Relaxed point defects in NbLiCs6S12Ga4 (C2)

Each is one defect in a periodic cell, named by the atoms that it adds and removes. Nearby atoms may have rearranged, and its site needn't be the most stable one. Unless it was free, the lattice is the bulk crystal's, which may come from another functional.

Ga in place of one S atom (Cs12Ga9Li2Nb2S23, charge -3), loosely relaxed in r2SCAN:
48
Lattice="-4.5818 0 10.9551 -9.0099 6.1851 -5.479 -9.0099 -6.1851 -5.479" pbc="T T T"
Cs -15.467 1.739 -8.04
S -13.317 -1.307 -7.296
S -11.171 1.258 -6.341
Cs -16.783 -1.769 -5.513
Cs -9.084 -1.732 -5.496
Nb -9.022 -6.11 -5.434
Ga -12.811 -0.062 -5.447
S -10.844 -4.832 -4.792
S -14.564 1.142 -4.614
S -8.422 4.962 -3.629
S -12.181 -1.159 -3.542
Cs -10.016 1.807 -2.875
Ga -6.354 0.045 -2.808
Ga -13.962 0.024 -2.709
Cs -17.641 1.828 -2.703
Li -10.134 -5.975 -2.63
S -8.028 -1.266 -1.966
S -15.578 -1.337 -1.842
Ga -11.832 4.625 -1.572
S -5.85 1.234 -0.92
S -13.504 1.286 -0.876
S -9.495 -4.693 -0.726
Ga -7.536 -0.068 -0.091
Cs -18.912 -1.73 -0.043
Ga -15.103 -0.072 0.022
Cs -11.45 -1.891 0.062
Nb -11.215 -6.098 0.151
Cs -3.766 -1.773 0.181
S -13.204 -4.905 0.729
S -9.301 1.146 0.707
S -16.857 1.158 0.881
S -7 -1.202 1.814
S -14.496 -1.178 1.948
Cs -12.25 2.323 2.142
S -10.469 5.177 2.149
Ga -8.737 0.051 2.63
Li -12.386 -5.874 2.8
Ga -16.255 0.023 2.761
Cs -4.777 1.705 2.757
S -10.415 -1.211 3.53
S -14.192 5 3.683
S -8.215 1.307 4.464
S -11.875 -4.704 4.905
Cs -6.09 -1.637 5.367
Ga -9.844 -0.009 5.387
S -11.545 1.22 6.277
S -9.218 -1.174 7.26
Cs -7.104 1.77 8.075

Ga in place of one S atom (Cs12Ga9Li2Nb2S23, charge +2, atomic moments summing to 0.6 μB), relaxed in r2SCAN:
48
Lattice="-4.5818 0 10.9551 -9.0099 6.1851 -5.479 -9.0099 -6.1851 -5.479" pbc="T T T"
Cs -15.615 1.833 -8.198
S -13.296 -0.95 -7.539
S -11.033 1.357 -6.244
Cs -16.507 -1.826 -5.608
Ga -12.876 0.091 -5.535
Cs -8.99 -1.829 -5.432
S -10.787 -4.978 -4.881
S -14.604 1.292 -4.65
S -8.468 4.787 -3.815
S -12.363 -1.144 -3.686
Ga -6.383 0.009 -2.753
Ga -14.015 0.147 -2.771
Cs -17.779 1.831 -2.79
Cs -10.121 1.767 -2.682
S -8.109 -1.215 -1.897
S -11.928 4.858 -1.833
S -15.701 -1.101 -1.739
S -5.81 1.214 -0.903
S -9.552 -4.925 -0.818
S -13.39 1.298 -0.844
Cs -18.878 -1.885 -0.057
Cs -11.148 -1.813 -0.08
Nb -11.281 6.161 -0.069
Ga -7.544 -0.012 -0.036
Ga -14.74 -0.213 0.054
Cs -3.971 -1.698 0.265
S -13.014 -4.875 0.613
S -9.222 1.267 0.835
S -7.031 -1.235 1.825
S -10.619 4.953 1.755
S -14.349 -1.194 1.994
Cs -4.998 1.857 2.645
Ga -8.712 0.04 2.696
Li -1.183 0.034 2.653
Ga -16.059 0.197 2.68
Cs -12.176 1.835 2.701
Ga -16.034 2.977 2.704
S -14.363 4.772 3.474
S -10.397 -1.253 3.564
S -8.164 1.226 4.575
S -11.94 -5.056 4.699
Cs -6.051 -1.598 5.143
Ga -9.831 -0.087 5.44
Nb -13.697 6.028 5.359
S -11.516 1.171 6.323
S -9.268 -1.301 7.332
Li -3.494 0.033 8.082
Cs -7.297 1.829 8.088

Ga in place of one S atom (Cs12Ga9Li2Nb2S23, charge -2, atomic moments summing to 0.4 μB), relaxed in r2SCAN:
48
Lattice="-4.5818 0 10.9551 -9.0099 6.1851 -5.479 -9.0099 -6.1851 -5.479" pbc="T T T"
Cs -15.172 1.767 -8.198
S -13.214 -1.136 -7.372
Ga -10.596 1.759 -6.266
Cs -16.277 -1.689 -5.649
Nb -9.051 -6.107 -5.467
Cs -9.191 -1.681 -5.542
Ga -12.553 0.313 -5.528
S -10.83 -4.843 -4.742
S -14.629 1.26 -4.617
S -8.375 4.979 -3.675
S -12.242 -1.205 -3.568
Ga -13.965 0.041 -2.834
Li -10.165 -6.051 -2.725
Ga -6.371 0.016 -2.703
Cs -17.619 1.8 -2.714
Cs -10.19 1.798 -2.638
S -15.669 -1.259 -1.98
S -8.049 -1.264 -1.814
S -11.957 4.927 -1.776
S -13.442 1.254 -0.936
S -5.81 1.207 -0.829
S -9.62 -4.838 -0.683
Cs -11.415 -1.737 -0.068
Ga -15.13 -0.074 -0.081
Ga -7.516 -0.047 0.042
Cs -18.775 -1.737 0.12
Cs -3.878 -1.761 0.182
S -13.091 -4.898 0.696
S -16.862 1.179 0.655
S -9.196 1.256 0.883
S -14.483 -1.28 1.704
S -10.665 4.96 1.826
S -6.961 -1.177 1.954
Cs -12.359 1.785 2.526
Cs -4.921 1.896 2.676
Li -12.471 -6.036 2.777
Ga -8.681 0.077 2.779
Ga -16.029 0.311 2.8
S -10.389 -1.19 3.617
S -14.276 4.989 3.711
S -8.135 1.248 4.66
S -11.907 -4.765 4.773
Ga -9.837 -0.031 5.515
Nb -2.318 0.003 5.499
Cs -6.149 -1.872 5.635
S -11.516 1.221 6.409
S -9.236 -1.22 7.379
Cs -7.265 1.946 8.198

Ga in place of one Cs atom (Cs11Ga9Li2Nb2S24, charge +2), relaxed in r2SCAN:
48
Lattice="-4.5818 0 10.9551 -9.0099 6.1851 -5.479 -9.0099 -6.1851 -5.479" pbc="T T T"
Cs -15.337 1.594 -8.202
S -13.181 -1.291 -7.422
S -11.08 1.27 -6.317
Ga -12.747 -0.112 -5.535
Cs -16.585 -1.805 -5.366
S -11.225 -4.63 -5.277
Cs -12.84 3.876 -4.854
S -14.585 1.027 -4.738
S -8.839 5.008 -3.937
S -12.158 -1.202 -3.604
Ga -13.907 0.043 -2.787
Ga -6.232 0.179 -2.782
Li -10.347 -5.954 -2.726
Cs -10.11 1.667 -2.712
Cs -17.617 1.813 -2.672
S -7.721 -1.303 -1.988
S -15.591 -1.149 -1.832
S -11.914 4.934 -1.736
Ga -3.21 0.452 -1.592
S -13.349 1.393 -1.024
S -9.579 -4.815 -0.76
S -5.419 1.08 -0.806
Nb -0.374 0.123 -0.207
Nb -11.315 -6.105 0.018
Cs -11.374 -1.71 -0.034
Ga -7.323 -0.289 -0.004
Ga -14.997 0.138 -0.027
Cs -18.651 -1.635 0.053
S -13.075 -4.783 0.585
S -8.996 1.085 0.679
S -16.731 1.351 0.878
S -14.337 -0.989 1.831
S -6.855 -1.291 1.941
S -10.773 5.079 1.908
Li -12.671 -5.937 2.59
Cs -12.357 1.902 2.606
Ga -16.133 0.105 2.716
Ga -8.532 0.101 2.704
Cs -4.962 1.968 2.738
S -10.142 -1.086 3.834
S -8.018 1.586 4.362
S -12.128 -4.902 4.708
Cs -13.615 -1.629 5.218
Cs -6.082 -1.719 5.348
Ga -9.605 0.449 5.419
S -11.41 1.411 6.4
S -8.721 -0.585 7.493
S -5.822 -1.068 8.972

Ga in place of one Cs atom (Cs11Ga9Li2Nb2S24, charge +1, atomic moments summing to 0.7 μB), relaxed in r2SCAN:
48
Lattice="-4.5818 0 10.9551 -9.0099 6.1851 -5.479 -9.0099 -6.1851 -5.479" pbc="T T T"
Cs -15.289 1.715 -8.182
S -13.186 -1.261 -7.408
S -11.088 1.297 -6.32
Ga -12.756 -0.072 -5.526
Cs -16.567 -1.795 -5.422
S -11.032 -4.762 -5.016
Cs -12.856 4.042 -4.967
S -14.581 1.078 -4.719
S -8.675 4.91 -3.843
S -12.191 -1.196 -3.611
Ga -13.92 0.059 -2.781
Ga -6.258 0.133 -2.793
Cs -10.105 1.679 -2.756
Li -10.289 -6.013 -2.749
Cs -17.651 1.818 -2.654
S -7.841 -1.266 -1.98
S -15.598 -1.152 -1.831
Ga -3.045 0.665 -1.789
S -11.947 4.958 -1.74
S -13.368 1.4 -1.013
S -9.551 -4.85 -0.752
S -5.503 1.092 -0.835
Cs -11.333 -1.698 -0.058
Nb -0.217 0.082 -0.083
Nb -11.315 -6.097 0.019
Ga -7.361 -0.185 -0.04
Ga -15.005 0.135 -0.024
Cs -18.635 -1.729 0.102
S -13.049 -4.741 0.603
S -9.072 1.148 0.676
S -16.734 1.352 0.872
S -14.341 -0.979 1.841
S -6.929 -1.276 1.889
S -10.779 5.075 1.901
Cs -12.345 1.92 2.645
Li -12.632 -5.867 2.658
Ga -16.137 0.122 2.718
Ga -8.615 0.09 2.662
Cs -4.983 1.928 2.713
S -10.271 -1.114 3.69
S -8.067 1.454 4.399
S -11.989 -4.893 4.812
Cs -13.654 -1.703 5.232
Cs -6.097 -1.673 5.371
Ga -9.665 0.245 5.428
S -11.445 1.34 6.352
S -8.904 -0.838 7.394
S -5.703 -0.932 8.979

Ga in place of one Li atom (Cs12Ga9LiNb2S24, charge +2), loosely relaxed in r2SCAN:
48
Lattice="-4.5818 0 10.9551 -9.0099 6.1851 -5.479 -9.0099 -6.1851 -5.479" pbc="T T T"
Cs -15.178 1.904 -8.175
S -13.337 -1.191 -7.375
S -11.097 1.282 -6.357
Nb -9.018 -6.166 -5.459
Ga -12.784 -0.007 -5.493
Cs -16.342 -1.834 -5.435
S -10.779 -4.883 -4.574
S -14.511 1.236 -4.639
S -12.243 -1.207 -3.62
S -8.449 4.948 -3.552
Ga -13.926 0.087 -2.752
Ga -10.159 -6.117 -2.744
Ga -6.386 0.088 -2.73
Cs -10.155 1.675 -2.741
Cs -17.54 1.899 -2.659
S -15.636 -1.161 -1.878
S -8.068 -1.206 -1.862
S -11.865 4.947 -1.93
S -9.543 -4.884 -0.912
S -13.386 1.316 -0.894
S -5.8 1.237 -0.844
Cs -3.971 -1.835 -0.051
Nb -11.3 -6.166 -0.022
Cs -18.644 -1.798 -0.041
Cs -11.32 -1.614 -0.012
Ga -15.055 0.019 -0.005
Ga -7.528 -0.005 0.011
S -13.011 -4.882 0.649
S -16.783 1.249 0.859
S -9.215 1.285 0.874
S -10.638 4.99 1.739
S -14.501 -1.189 1.858
S -6.974 -1.19 1.892
Li -12.448 -6.042 2.737
Ga -16.205 0.068 2.734
Ga -8.688 0.069 2.739
Cs -12.447 1.764 2.737
Cs -5.135 1.906 2.692
S -10.393 -1.189 3.615
S -14.257 4.989 3.735
S -8.111 1.25 4.615
S -11.892 -4.878 4.825
Cs -6.253 -1.799 5.51
Cs -13.573 -1.613 5.485
Ga -9.839 0.02 5.477
S -11.507 1.319 6.368
S -9.258 -1.16 7.35
Cs -7.354 1.9 8.131

Ga in place of one Li atom (Cs12Ga9LiNb2S24, charge +1, atomic moments summing to 0.8 μB), loosely relaxed in r2SCAN:
48
Lattice="-4.5818 0 10.9551 -9.0099 6.1851 -5.479 -9.0099 -6.1851 -5.479" pbc="T T T"
Cs -15.256 1.875 -8.194
S -13.332 -1.192 -7.373
S -11.085 1.269 -6.349
Cs -16.422 -1.806 -5.457
Ga -12.781 -0.01 -5.492
S -10.739 -4.918 -4.606
S -14.503 1.24 -4.638
S -12.234 -1.199 -3.615
S -8.464 4.97 -3.592
Ga -13.924 0.086 -2.752
Ga -10.159 -6.113 -2.742
Ga -6.388 0.087 -2.731
Cs -10.156 1.734 -2.741
Cs -17.599 1.876 -2.665
S -15.628 -1.169 -1.877
S -8.077 -1.199 -1.867
S -11.85 4.967 -1.889
S -9.581 -4.916 -0.878
S -13.378 1.302 -0.891
S -5.809 1.24 -0.844
Cs -18.693 -1.774 -0.048
Cs -3.892 -1.807 -0.027
Cs -11.324 -1.667 -0.008
Ga -15.054 0.016 -0.005
Ga -7.531 -0.009 0.01
Nb -11.347 -6.173 0.075
S -13.072 -4.849 0.714
S -16.773 1.257 0.859
S -9.226 1.272 0.866
S -10.632 4.974 1.844
S -14.492 -1.175 1.864
S -6.981 -1.191 1.891
Li -12.448 -6.033 2.737
Ga -16.203 0.072 2.734
Ga -8.691 0.074 2.738
Cs -12.447 1.82 2.736
Cs -5.058 1.876 2.711
S -10.402 -1.174 3.608
S -14.261 4.971 3.629
S -8.122 1.259 4.613
S -11.828 -4.846 4.759
Nb -13.552 -6.172 5.398
Cs -6.204 -1.774 5.518
Cs -13.569 -1.666 5.481
Ga -9.841 0.018 5.478
S -11.516 1.305 6.364
S -9.266 -1.168 7.349
Cs -7.296 1.877 8.137

Ga in place of one Nb atom (Cs12Ga9Li2NbS24, charge -2), loosely relaxed in r2SCAN:
48
Lattice="-4.5818 0 10.9551 -9.0099 6.1851 -5.479 -9.0099 -6.1851 -5.479" pbc="T T T"
Cs -15.523 1.74 -8.265
S -13.274 -1.237 -7.309
S -11.038 1.217 -6.293
Cs -16.533 -1.706 -5.688
Ga -9.01 -6.175 -5.479
Cs -9.009 -1.94 -5.477
Ga -12.758 -0.017 -5.44
S -10.776 -4.875 -4.8
S -14.473 1.254 -4.617
S -8.393 4.942 -3.646
S -12.194 -1.141 -3.533
Li -10.131 -6.045 -2.843
Ga -6.424 0.045 -2.785
Cs -10.083 1.952 -2.832
Ga -13.938 0.103 -2.717
Cs -17.85 1.806 -2.51
S -8.142 -1.175 -1.899
S -15.62 -1.182 -1.85
S -11.966 4.964 -1.778
S -5.85 1.249 -0.932
S -13.384 1.298 -0.842
S -9.58 -4.804 -0.696
Cs -3.566 -1.692 -0.066
Nb -11.301 -6.135 -0.002
Cs -11.3 -1.69 -0.002
Ga -15.058 -0.003 0.023
Ga -7.541 -0.003 -0.025
Cs -19.033 -1.693 0.064
S -13.022 -4.804 0.692
S -9.216 1.299 0.838
S -16.749 1.25 0.93
S -6.979 -1.181 1.848
S -10.631 4.968 1.775
S -14.455 -1.174 1.897
Cs -4.749 1.806 2.508
Ga -8.663 0.105 2.714
Li -12.466 -6.046 2.842
Ga -16.174 0.046 2.782
Cs -12.515 1.952 2.83
S -10.405 -1.14 3.532
S -14.208 4.945 3.642
S -8.128 1.256 4.614
S -11.824 -4.876 4.798
Ga -9.842 -0.016 5.437
Cs -6.066 -1.706 5.684
S -11.563 1.217 6.291
S -9.324 -1.235 7.306
Cs -7.073 1.742 8.262

Ga in place of one Nb atom (Cs12Ga9Li2NbS24, charge -1, atomic moments summing to 0.6 μB), loosely relaxed in r2SCAN:
48
Lattice="-4.5818 0 10.9551 -9.0099 6.1851 -5.479 -9.0099 -6.1851 -5.479" pbc="T T T"
Cs -15.452 1.801 -8.193
S -13.293 -1.223 -7.315
S -11.045 1.233 -6.304
Cs -16.514 -1.722 -5.598
Ga -9.014 -6.162 -5.481
Cs -9.007 -1.849 -5.478
Ga -12.758 -0.014 -5.445
S -10.773 -4.882 -4.837
S -14.473 1.254 -4.612
S -8.356 4.968 -3.692
S -12.193 -1.153 -3.545
Li -10.144 -6.054 -2.833
Ga -6.412 0.056 -2.776
Cs -10.112 1.915 -2.777
Ga -13.93 0.095 -2.717
Cs -17.774 1.822 -2.586
S -15.622 -1.185 -1.856
S -8.128 -1.175 -1.896
S -11.953 4.96 -1.793
S -5.831 1.245 -0.913
S -13.385 1.294 -0.845
S -9.572 -4.832 -0.707
Nb -11.301 -6.146 -0.002
Cs -18.919 -1.736 0.027
Cs -11.299 -1.709 -0.002
Cs -3.675 -1.733 -0.033
Ga -15.065 -0.002 0.019
Ga -7.534 -0.003 -0.021
S -13.026 -4.829 0.708
S -9.212 1.296 0.842
S -16.767 1.247 0.912
S -10.641 4.962 1.787
S -14.472 -1.176 1.893
S -6.98 -1.187 1.854
Cs -4.826 1.82 2.583
Ga -8.67 0.095 2.714
Li -12.452 -6.057 2.831
Ga -16.188 0.056 2.773
Cs -12.493 1.916 2.781
S -10.41 -1.149 3.542
S -14.243 4.966 3.683
S -8.126 1.252 4.609
S -11.826 -4.889 4.839
Ga -9.843 -0.013 5.442
Cs -6.083 -1.722 5.594
S -11.554 1.236 6.303
S -9.309 -1.224 7.31
Cs -7.147 1.799 8.194

Nb in place of one S atom (Cs12Ga8Li2Nb3S23, charge -1, atomic moments summing to 2.8 μB), relaxed in r2SCAN:
48
Lattice="-4.5818 0 10.9551 -9.0099 6.1851 -5.479 -9.0099 -6.1851 -5.479" pbc="T T T"
Cs -15.515 1.775 -8.231
S -13.23 -1.153 -7.408
S -11.102 1.372 -6.354
Cs -16.454 -1.691 -5.562
Cs -9.076 -1.908 -5.499
Ga -12.755 0.05 -5.52
S -10.937 -5.045 -4.652
S -14.451 1.323 -4.656
S -8.3 4.857 -3.698
S -12.148 -1.097 -3.638
Cs -9.966 1.835 -3.064
Ga -6.404 0.112 -2.822
Ga -13.769 0.257 -2.758
Cs -17.793 1.815 -2.668
Li -10.138 6.039 -2.703
S -8.117 -1.158 -1.981
S -15.41 -0.98 -1.787
S -5.925 1.346 -0.961
S -13.176 1.573 -0.924
S -9.472 -5.044 -0.761
Cs -3.923 -1.696 -0.179
Cs -11.322 -1.913 -0.063
Ga -7.66 0.109 -0.136
Cs -18.786 -1.622 0.026
Nb -0.097 -0.054 -0.013
Ga -14.882 0.266 0.035
Nb -11.365 3.436 0.098
Nb -11.238 6.099 0.122
S -13.183 -5.068 0.571
S -9.439 1.365 0.69
S -16.676 1.41 0.862
S -7.115 -1.025 1.762
S -14.343 -0.956 1.887
S -10.549 4.795 2.013
Ga -8.829 0.226 2.616
Cs -4.902 1.916 2.635
Ga -16.15 0.182 2.715
Cs -12.633 1.993 3.132
S -10.456 -1.107 3.512
S -14.444 4.976 3.579
S -8.234 1.402 4.478
S -11.917 -4.881 4.735
Ga -9.86 0.059 5.383
Cs -6.224 -1.627 5.451
S -11.531 1.316 6.283
S -9.287 -1.133 7.253
Cs -7.091 1.851 8.103
Li -3.542 0.032 8.211

Nb in place of one S atom (Cs12Ga8Li2Nb3S23, charge -3), loosely relaxed in r2SCAN:
48
Lattice="-4.5818 0 10.9551 -9.0099 6.1851 -5.479 -9.0099 -6.1851 -5.479" pbc="T T T"
Cs -15.072 1.78 -8.296
S -12.98 -1.001 -7.271
Cs -9.4 -1.841 -5.608
Cs -16.077 -1.529 -5.639
Ga -12.291 0.818 -5.635
Nb -9.106 5.916 -5.363
S -10.841 -5.028 -4.717
S -14.477 1.427 -4.643
S -12.035 -1.003 -3.553
S -8.327 4.898 -3.413
Ga -13.821 0.151 -2.894
Ga -6.498 0.042 -2.736
Cs -17.648 1.717 -2.746
Li -10.172 -6.089 -2.65
Cs -10.179 1.936 -2.514
S -15.534 -1.203 -2.083
S -12.058 4.941 -1.778
S -8.02 -1.342 -1.742
S -13.41 1.319 -0.931
S -5.959 1.33 -0.908
S -9.739 -4.851 -0.614
Cs -11.417 -1.77 -0.129
Ga -15.073 -0.071 -0.124
Ga -7.535 -0.031 0.056
Nb -11.423 6.114 0.079
Cs -4.064 -1.592 0.183
Cs -18.766 -1.751 0.292
S -16.833 1.147 0.609
S -13.234 -5.065 0.827
S -9.273 1.188 0.871
S -14.42 -1.31 1.627
S -10.715 4.791 1.814
S -6.919 -1.062 2.013
Cs -12.216 1.598 2.434
Cs -4.749 1.968 2.647
Ga -8.721 0.078 2.795
Ga -15.864 0.449 2.817
Li -12.575 6.002 2.844
S -10.344 -1.302 3.639
S -14.561 4.655 3.765
Nb -14.966 2.401 4.344
S -8.328 1.348 4.646
S -11.941 -5.146 4.753
Ga -9.96 -0.021 5.496
Cs -6.24 -1.922 5.573
S -11.802 1.087 6.303
S -9.264 -1.082 7.394
Cs -7.197 1.932 8.249

Nb in place of one S atom (Cs12Ga8Li2Nb3S23, charge -2, atomic moments summing to 3.5 μB), loosely relaxed in r2SCAN:
48
Lattice="-4.5818 0 10.9551 -9.0099 6.1851 -5.479 -9.0099 -6.1851 -5.479" pbc="T T T"
Cs -15.195 1.719 -8.281
S -12.951 -0.898 -7.231
Cs -9.367 -1.805 -5.617
Cs -16.176 -1.589 -5.603
Ga -12.316 0.598 -5.432
Nb -9.138 5.838 -5.429
S -10.946 -5.216 -4.843
S -14.542 1.324 -4.582
S -12.085 -1.074 -3.51
S -8.362 4.815 -3.477
Ga -13.875 0.088 -2.817
Cs -17.589 1.762 -2.775
Ga -6.479 0.018 -2.727
Cs -10.191 1.875 -2.479
S -15.544 -1.267 -1.959
S -12.061 4.937 -1.761
S -8.031 -1.32 -1.719
S -13.423 1.322 -0.915
S -5.916 1.311 -0.912
S -9.684 -4.825 -0.763
Cs -11.438 -1.739 -0.059
Ga -15.098 -0.026 -0.07
Cs -4.199 -1.738 0.146
Ga -7.535 0.01 0.061
Cs -18.764 -1.728 0.22
S -16.889 1.183 0.59
S -13.103 -4.952 0.785
S -9.228 1.273 0.897
S -10.579 4.916 1.749
S -14.425 -1.129 1.77
S -6.937 -1.053 2.007
Cs -12.23 1.719 2.428
Cs -4.793 1.93 2.654
Li -1.189 0.021 2.754
Ga -8.719 0.11 2.802
Ga -15.922 0.59 2.796
Li -12.464 6.09 2.76
S -14.225 4.616 3.505
S -10.367 -1.258 3.609
Nb -15.098 2.496 4.547
S -8.289 1.323 4.681
S -11.947 -5.199 4.793
Ga -9.939 -0.047 5.501
Nb -2.335 -0.008 5.491
Cs -6.221 -1.89 5.561
S -11.745 1.085 6.326
S -9.28 -1.151 7.393
Cs -7.194 1.964 8.185

Nb in place of one Li atom (Cs12Ga8LiNb3S24, charge +2, atomic moments summing to 1.6 μB), loosely relaxed in r2SCAN:
48
Lattice="-4.5818 0 10.9551 -9.0099 6.1851 -5.479 -9.0099 -6.1851 -5.479" pbc="T T T"
Cs -15.15 1.924 -8.194
S -13.347 -1.184 -7.388
S -11.1 1.277 -6.359
Ga -12.789 -0.012 -5.502
Cs -16.332 -1.854 -5.423
S -10.768 -4.87 -4.645
S -14.518 1.229 -4.648
S -12.249 -1.215 -3.63
S -8.406 4.933 -3.589
Ga -13.931 0.083 -2.76
Nb -10.157 -6.117 -2.74
Ga -6.382 0.083 -2.724
Cs -10.157 1.644 -2.741
Cs -17.537 1.912 -2.658
S -15.645 -1.155 -1.885
S -8.064 -1.214 -1.854
S -11.904 4.928 -1.889
S -13.382 1.306 -0.904
S -9.553 -4.866 -0.837
S -5.794 1.23 -0.837
Cs -3.982 -1.854 -0.062
Cs -18.64 -1.809 -0.034
Cs -11.324 -1.603 0.009
Ga -15.057 0.018 -0.012
Ga -7.523 -0.01 0.018
Nb -11.352 -6.17 0.084
S -13.058 -4.858 0.698
S -16.78 1.252 0.85
S -9.211 1.28 0.875
S -10.631 4.982 1.818
S -14.5 -1.183 1.853
S -6.965 -1.181 1.905
Li -12.447 -6.03 2.738
Ga -16.208 0.07 2.725
Ga -8.687 0.072 2.746
Cs -12.447 1.771 2.735
Cs -5.164 1.925 2.712
S -10.396 -1.181 3.616
S -14.26 4.979 3.659
S -8.115 1.253 4.622
S -11.844 -4.852 4.777
Nb -13.546 -6.169 5.392
Cs -6.256 -1.807 5.507
Cs -13.57 -1.603 5.463
Ga -9.839 0.019 5.483
S -11.514 1.307 6.375
S -9.25 -1.156 7.356
Cs -7.355 1.91 8.131

Nb in place of one Li atom (Cs12Ga8LiNb3S24, charge +1, atomic moments summing to 0.8 μB), loosely relaxed in r2SCAN:
48
Lattice="-4.5818 0 10.9551 -9.0099 6.1851 -5.479 -9.0099 -6.1851 -5.479" pbc="T T T"
Cs -15.211 1.905 -8.172
S -13.332 -1.191 -7.375
S -11.09 1.27 -6.35
Cs -16.384 -1.825 -5.452
Ga -12.782 -0.012 -5.492
S -10.82 -4.83 -4.644
S -14.505 1.236 -4.638
S -12.236 -1.199 -3.615
S -8.368 4.905 -3.539
Ga -13.928 0.083 -2.751
Nb -10.157 -6.11 -2.74
Ga -6.384 0.084 -2.733
Cs -10.156 1.717 -2.741
Cs -17.609 1.875 -2.698
S -15.641 -1.163 -1.882
S -8.077 -1.198 -1.869
S -11.943 4.901 -1.941
S -13.373 1.289 -0.888
S -9.498 -4.828 -0.836
S -5.807 1.237 -0.847
Nb -11.316 -6.169 -0.005
Cs -18.719 -1.782 -0.032
Cs -3.929 -1.826 -0.032
Cs -11.313 -1.661 -0.007
Ga -15.059 0.012 -0.007
Ga -7.531 -0.01 0.009
S -13.038 -4.854 0.654
S -16.774 1.257 0.856
S -9.222 1.273 0.866
S -10.621 4.971 1.766
S -14.493 -1.178 1.863
S -6.979 -1.188 1.891
Li -12.447 -6.041 2.738
Ga -16.204 0.073 2.73
Ga -8.69 0.075 2.74
Cs -12.447 1.821 2.736
Cs -5.102 1.906 2.689
S -10.401 -1.175 3.606
S -14.272 4.97 3.711
S -8.122 1.258 4.615
S -11.862 -4.85 4.822
Nb -13.581 -6.168 5.48
Cs -6.178 -1.78 5.506
Cs -13.582 -1.66 5.479
Ga -9.838 0.013 5.478
S -11.523 1.291 6.359
S -9.255 -1.163 7.351
Cs -7.283 1.874 8.17

Nb in place of one Ga atom (Cs12Ga7Li2Nb3S24, charge +2), relaxed in r2SCAN:
48
Lattice="-4.5818 0 10.9551 -9.0099 6.1851 -5.479 -9.0099 -6.1851 -5.479" pbc="T T T"
Cs -15.532 1.875 -8.085
S -13.288 -1.203 -7.388
S -11.045 1.238 -6.348
Cs -16.573 -1.831 -5.608
Nb -9.011 -6.161 -5.466
Nb -20.291 0.009 -5.458
Ga -12.763 -0.029 -5.47
Cs -8.885 -1.778 -5.391
S -10.745 -4.839 -4.775
S -14.505 1.213 -4.592
S -8.392 4.945 -3.665
S -12.23 -1.196 -3.554
Ga -13.9 0.068 -2.778
Ga -6.379 0.055 -2.765
Cs -9.996 1.886 -2.798
Li -10.199 -6.087 -2.746
S -8.099 -1.179 -1.902
S -15.669 -1.211 -1.816
S -11.951 4.892 -1.743
S -5.809 1.238 -0.893
S -13.349 1.326 -0.838
S -9.537 -4.906 -0.725
Cs -11.049 -1.806 -0.066
Cs -18.971 -1.843 0.04
Cs -3.828 -1.732 0.018
Nb -15.048 0.033 0.01
Ga -7.539 0.009 -0.028
S -12.992 -4.808 0.696
S -16.764 1.314 0.85
S -9.246 1.289 0.804
S -14.421 -1.191 1.845
S -7.026 -1.192 1.851
S -10.61 5.003 1.854
Cs -4.894 1.706 2.615
Cs -8.852 -4.213 2.737
Ga -8.717 0.108 2.69
Li -12.437 -6.014 2.756
Ga -16.207 0.075 2.797
Cs -12.248 2 2.857
S -10.455 -1.123 3.541
S -14.23 4.966 3.676
S -8.168 1.303 4.564
S -11.823 -4.871 4.826
Ga -9.854 0.008 5.435
Cs -6.131 -1.533 5.495
S -11.536 1.268 6.34
S -9.296 -1.231 7.281
Cs -7.289 1.714 8.185

Nb in place of one Ga atom (Cs12Ga7Li2Nb3S24, charge +1, atomic moments summing to 0.8 μB), relaxed in r2SCAN:
48
Lattice="-4.5818 0 10.9551 -9.0099 6.1851 -5.479 -9.0099 -6.1851 -5.479" pbc="T T T"
Cs -15.462 1.849 -8.105
S -13.313 -1.204 -7.359
S -11.056 1.254 -6.308
Cs -16.527 -1.8 -5.568
Nb -9.019 -6.167 -5.472
Ga -12.766 -0.024 -5.469
Cs -8.948 -1.756 -5.427
S -10.75 -4.849 -4.772
S -14.499 1.227 -4.624
S -8.392 4.937 -3.675
S -12.212 -1.203 -3.583
Ga -13.906 0.066 -2.782
Ga -6.379 0.06 -2.764
Cs -10.068 1.863 -2.788
Li -10.182 -6.077 -2.74
Cs -17.785 1.923 -2.705
S -15.649 -1.213 -1.901
S -8.096 -1.184 -1.9
S -11.948 4.92 -1.761
S -5.807 1.234 -0.887
S -13.326 1.321 -0.904
S -9.545 -4.886 -0.713
Cs -11.136 -1.775 -0.06
Nb -11.289 -6.169 0.016
Cs -18.898 -1.803 0.029
Cs -3.822 -1.768 0.02
Nb -15.046 0.018 0.001
Ga -7.534 0.001 -0.025
S -13.005 -4.815 0.697
S -9.235 1.286 0.812
S -16.779 1.31 0.913
S -10.628 4.995 1.842
S -14.452 -1.186 1.925
S -7.014 -1.194 1.858
Cs -4.909 1.768 2.631
Ga -8.706 0.104 2.697
Li -12.441 -6.016 2.752
Ga -16.203 0.078 2.803
Cs -12.329 1.954 2.81
S -10.437 -1.135 3.549
S -14.236 4.97 3.665
S -8.152 1.291 4.575
S -11.841 -4.865 4.817
Ga -9.847 0.008 5.441
Cs -6.124 -1.619 5.495
S -11.528 1.275 6.338
S -9.288 -1.217 7.293
Cs -7.267 1.779 8.177
